Relaxed structures: Pm-3m TiRu(111) on Im-3m W(111)

1 cell of TiRu(111) on 1 of W(111), with [1-10] along [10-1]; the film is strained by +3.1% and +3.1% in the plane and −2.4% along its normal. The learned potential PET-MAD placed the film on the substrate, for up to three pairs of terminations. DFT then relaxed up to 6 Å on each side of the interface, with the rest of the substrate held and the rest of the film rigid, and the same atoms of each slab alone.

The interface (7 Ru, 7 Ti and 13 W atoms), relaxed in r2SCAN+rVV10:
27
Lattice="4.4673 0 0 -2.2336 3.8688 0 0 0 35.84" pbc="T T F"
W -2.229 3.865 6.622
W 2.24 1.286 7.353
W 0.004 2.573 8.14
W -2.23 3.867 9.11
W 2.237 1.288 10.026
W 0.002 2.579 10.936
W 0 0 11.859
W 2.235 1.289 12.78
W 0.005 2.576 13.683
W 4.465 0.002 14.595
W 2.241 1.285 15.481
W 0.002 2.578 16.405
W -2.229 3.866 17.299
Ru 2.231 1.291 18.196
Ti 0 2.579 19.101
Ru 0 0 19.922
Ti 2.233 1.29 20.819
Ru 0.004 2.577 21.645
Ti -2.229 3.866 22.54
Ru 2.241 1.285 23.362
Ti 0.007 2.575 24.225
Ru -2.227 3.864 25.099
Ti 2.24 1.286 25.982
Ru 0.005 2.575 26.827
Ti -2.228 3.866 27.745
Ru 2.239 1.284 28.402
Ti 0.006 2.575 29.221

The strained slab of Pm-3m TiRu(111) alone (7 Ru and 7 Ti atoms), relaxed in r2SCAN+rVV10:
14
Lattice="4.4673 0 0 -2.2336 3.8688 0 0 0 24" pbc="T T F"
Ru 2.188 1.309 6.641
Ti -0.011 2.583 7.297
Ru 4.444 0.013 8.128
Ti 2.217 1.297 8.93
Ru -0.016 2.585 9.832
Ti 4.453 0.006 10.672
Ru 2.223 1.293 11.551
Ti -0.011 2.583 12.414
Ru 4.456 0.003 13.287
Ti 2.222 1.294 14.17
Ru -0.013 2.583 15.016
Ti 4.455 0.005 15.933
Ru 2.221 1.292 16.59
Ti -0.013 2.583 17.409

The interface (7 Ru, 7 Ti and 13 W atoms), relaxed in r2SCAN+rVV10:
27
Lattice="4.4673 0 0 -2.2336 3.8688 0 0 0 35.84" pbc="T T F"
W -2.229 3.865 6.648
W 2.24 1.286 7.378
W 0.004 2.573 8.166
W -2.23 3.867 9.136
W 2.237 1.288 10.052
W 0.002 2.579 10.962
W 0 0 11.884
W 2.234 1.289 12.818
W 0.007 2.576 13.7
W -2.229 3.866 14.639
W 2.25 1.28 15.518
W 0.009 2.574 16.48
W -2.212 3.856 17.317
Ti 2.254 1.278 18.31
Ru 0.03 2.562 19.139
Ti -2.204 3.852 20.037
Ru 2.27 1.269 20.893
Ti 0.037 2.558 21.749
Ru -2.193 3.845 22.6
Ti 2.277 1.265 23.448
Ru 0.044 2.554 24.311
Ti -2.19 3.843 25.208
Ru 2.277 1.264 26.036
Ti 0.042 2.553 26.956
Ru -2.192 3.845 27.717
Ti 2.275 1.261 28.595
Ru 0.045 2.554 29.216

The strained slab of Pm-3m TiRu(111) alone (7 Ru and 7 Ti atoms), relaxed in r2SCAN+rVV10:
14
Lattice="4.4673 0 0 -2.2336 3.8688 0 0 0 24" pbc="T T F"
Ti 2.22 1.297 6.628
Ru -0.008 2.582 7.426
Ti 4.457 0.005 8.117
Ru 2.221 1.295 9.021
Ti -0.011 2.583 9.895
Ru 4.452 0.007 10.751
Ti 2.223 1.293 11.607
Ru -0.01 2.582 12.47
Ti 4.457 0.003 13.367
Ru 2.223 1.293 14.195
Ti -0.012 2.582 15.115
Ru 4.455 0.004 15.876
Ti 2.221 1.289 16.753
Ru -0.009 2.583 17.375
